Relaxed structures: Pnma Ir2Si(001) on P63/mmc V2GaC(0001)

3 cells of Ir2Si(001) on 8 of V2GaC(0001), with [100] along [1-100]; the film is strained by −2.4% and −4.2% in the plane and +5.3% along its normal. The learned potential PET-MAD placed the film on the substrate, for up to three pairs of terminations. DFT then relaxed up to 6 Å on each side of the interface, with the rest of the substrate held and the rest of the film rigid, and the same atoms of each slab alone.

The interface (16 C, 16 Ga, 48 Ir, 24 Si and 32 V atoms), relaxed in r2SCAN+rVV10:
136
Lattice="0 5.0438 0 -11.6481 0 0 0 0 40.32" pbc="T T F"
Ga -8.735 1.687 6.551
Ga -5.823 1.687 6.551
Ga -2.911 1.687 6.551
Ga 0.001 1.687 6.551
Ga -10.191 4.208 6.551
Ga -7.279 4.208 6.551
Ga -4.367 4.208 6.551
Ga -1.455 4.208 6.551
V -10.192 0.843 8.636
V -7.28 0.843 8.636
V -4.368 0.843 8.636
V -1.456 0.843 8.636
V -8.736 3.365 8.636
V -5.824 3.365 8.636
V -2.912 3.365 8.636
V 0 3.365 8.636
C -8.738 0.003 9.737
C -5.826 0.003 9.737
C -2.914 0.003 9.737
C -0.002 0.003 9.737
C -10.194 2.525 9.737
C -7.282 2.525 9.737
C -4.37 2.525 9.737
C -1.458 2.525 9.737
V -8.737 1.684 10.839
V -5.825 1.684 10.839
V -2.913 1.684 10.839
V -0.001 1.684 10.839
V -10.193 4.206 10.839
V -7.281 4.206 10.839
V -4.369 4.206 10.839
V -1.457 4.206 10.839
Ga -10.2 0.847 12.924
Ga -7.282 0.837 12.922
Ga -4.363 0.848 12.924
Ga -1.457 0.849 12.922
Ga -8.736 3.36 12.913
Ga -5.827 3.36 12.913
Ga -2.912 3.363 12.916
Ga -0.002 3.362 12.916
V -8.737 1.694 15.008
V -5.826 1.694 15.008
V -2.9 1.688 15.025
V -0.014 1.688 15.026
V -10.19 4.193 15.008
V -7.281 4.187 15.008
V -4.373 4.193 15.006
V -1.457 4.22 15.007
C -2.903 0.018 16.103
C -0.011 0.018 16.105
C -10.186 2.538 16.103
C -4.377 2.539 16.101
C -1.458 2.51 16.137
C -7.281 2.551 16.12
C -8.75 5.017 16.107
C -5.812 5.016 16.107
V -7.281 0.821 17.105
V -10.209 0.852 17.163
V -4.353 0.851 17.159
V -2.901 3.376 17.181
V -0.015 3.375 17.182
V -1.458 0.838 17.318
V -8.754 3.356 17.317
V -5.806 3.356 17.32
Ir -11.099 1.914 19.178
Ir -7.289 1.864 19.209
Ir -3.48 1.913 19.176
Si -10.976 4.622 19.296
Si -7.287 4.554 19.276
Si -3.605 4.62 19.293
Ir -1.466 3.64 19.645
Ir -9.15 3.43 20.121
Ir -5.428 3.427 20.124
Ir -1.465 1.021 20.711
Ir -9.207 0.893 20.871
Ir -5.37 0.891 20.871
Si -11.185 1.92 21.792
Si -3.393 1.919 21.792
Ir -11.208 4.309 21.815
Ir -3.369 4.308 21.814
Si -7.289 1.913 21.863
Ir -7.289 4.291 21.994
Ir -9.269 2.654 23.091
Ir -5.309 2.654 23.09
Ir -1.465 2.662 23.052
Si -1.465 5.006 23.192
Si -9.259 5 23.29
Si -5.319 5 23.289
Ir -11.203 1.006 24.111
Ir -3.375 1.006 24.111
Ir -7.289 1.031 24.152
Ir -11.172 3.538 24.917
Ir -7.289 3.538 24.917
Ir -3.406 3.538 24.917
Si -9.23 2.461 25.742
Si -5.348 2.461 25.742
Si -1.465 2.461 25.742
Ir -9.23 0.117 25.929
Ir -5.348 0.117 25.929
Ir -1.465 0.117 25.929
Ir -11.171 1.776 27.138
Ir -7.289 1.776 27.138
Ir -3.406 1.776 27.138
Si -11.172 4.477 27.325
Si -7.289 4.477 27.325
Si -3.406 4.477 27.325
Ir -9.23 3.397 28.149
Ir -5.348 3.397 28.149
Ir -1.465 3.397 28.149
Ir -9.229 0.871 28.918
Ir -5.346 0.871 28.918
Ir -1.464 0.871 28.918
Si -11.171 1.95 29.735
Si -7.288 1.95 29.735
Si -3.405 1.95 29.735
Ir -11.171 4.302 29.957
Ir -7.288 4.302 29.957
Ir -3.405 4.302 29.957
Ir -9.229 2.622 31.115
Ir -5.346 2.622 31.115
Ir -1.464 2.622 31.115
Si -9.231 4.988 31.328
Si -5.348 4.988 31.328
Si -1.465 4.988 31.328
Ir -11.171 1.034 32.203
Ir -7.288 1.034 32.203
Ir -3.405 1.034 32.203
Ir -11.169 3.518 32.962
Ir -7.286 3.518 32.962
Ir -3.403 3.518 32.962
Si -9.229 2.345 33.638
Si -5.346 2.345 33.638
Si -1.463 2.345 33.638
Ir -9.228 5.042 33.804
Ir -5.345 5.042 33.804
Ir -1.462 5.042 33.804

The strained slab of Pnma Ir2Si(001) alone (48 Ir and 24 Si atoms), relaxed in r2SCAN+rVV10:
72
Lattice="0 5.0438 0 -11.6481 0 0 0 0 28" pbc="T T F"
Ir -11.177 1.836 6.739
Ir -7.294 1.836 6.739
Ir -3.411 1.836 6.739
Si -11.177 4.541 6.862
Si -7.294 4.541 6.862
Si -3.411 4.541 6.862
Ir -9.235 3.428 7.581
Ir -5.353 3.428 7.582
Ir -1.47 3.428 7.582
Ir -9.235 0.864 8.337
Ir -5.353 0.864 8.337
Ir -1.47 0.864 8.337
Si -11.177 1.945 9.206
Si -7.294 1.945 9.206
Si -3.411 1.945 9.206
Ir -11.176 4.311 9.43
Ir -7.294 4.311 9.43
Ir -3.411 4.311 9.43
Ir -9.235 2.631 10.573
Ir -5.353 2.631 10.573
Ir -1.47 2.631 10.573
Si -9.235 4.99 10.78
Si -5.353 4.99 10.78
Si -1.47 4.99 10.78
Ir -11.177 1.025 11.623
Ir -7.294 1.025 11.623
Ir -3.411 1.025 11.623
Ir -11.177 3.547 12.389
Ir -7.294 3.547 12.389
Ir -3.411 3.547 12.389
Si -9.235 2.47 13.213
Si -5.352 2.47 13.213
Si -1.47 2.47 13.213
Ir -9.235 0.126 13.4
Ir -5.353 0.126 13.4
Ir -1.47 0.126 13.4
Ir -11.176 1.785 14.609
Ir -7.294 1.785 14.609
Ir -3.411 1.785 14.609
Si -11.177 4.486 14.797
Si -7.294 4.486 14.797
Si -3.411 4.486 14.797
Ir -9.235 3.406 15.62
Ir -5.352 3.406 15.62
Ir -1.47 3.406 15.62
Ir -9.234 0.88 16.389
Ir -5.351 0.88 16.389
Ir -1.469 0.88 16.389
Si -11.175 1.959 17.206
Si -7.293 1.959 17.206
Si -3.41 1.959 17.206
Ir -11.176 4.311 17.428
Ir -7.293 4.311 17.428
Ir -3.41 4.311 17.428
Ir -9.234 2.631 18.586
Ir -5.351 2.631 18.586
Ir -1.468 2.631 18.586
Si -9.236 4.997 18.799
Si -5.353 4.997 18.799
Si -1.47 4.997 18.799
Ir -11.176 1.043 19.674
Ir -7.293 1.043 19.674
Ir -3.41 1.043 19.674
Ir -11.174 3.527 20.434
Ir -7.291 3.527 20.434
Ir -3.408 3.527 20.434
Si -9.234 2.354 21.109
Si -5.351 2.354 21.109
Si -1.468 2.354 21.109
Ir -9.233 0.007 21.275
Ir -5.35 0.007 21.275
Ir -1.467 0.007 21.275
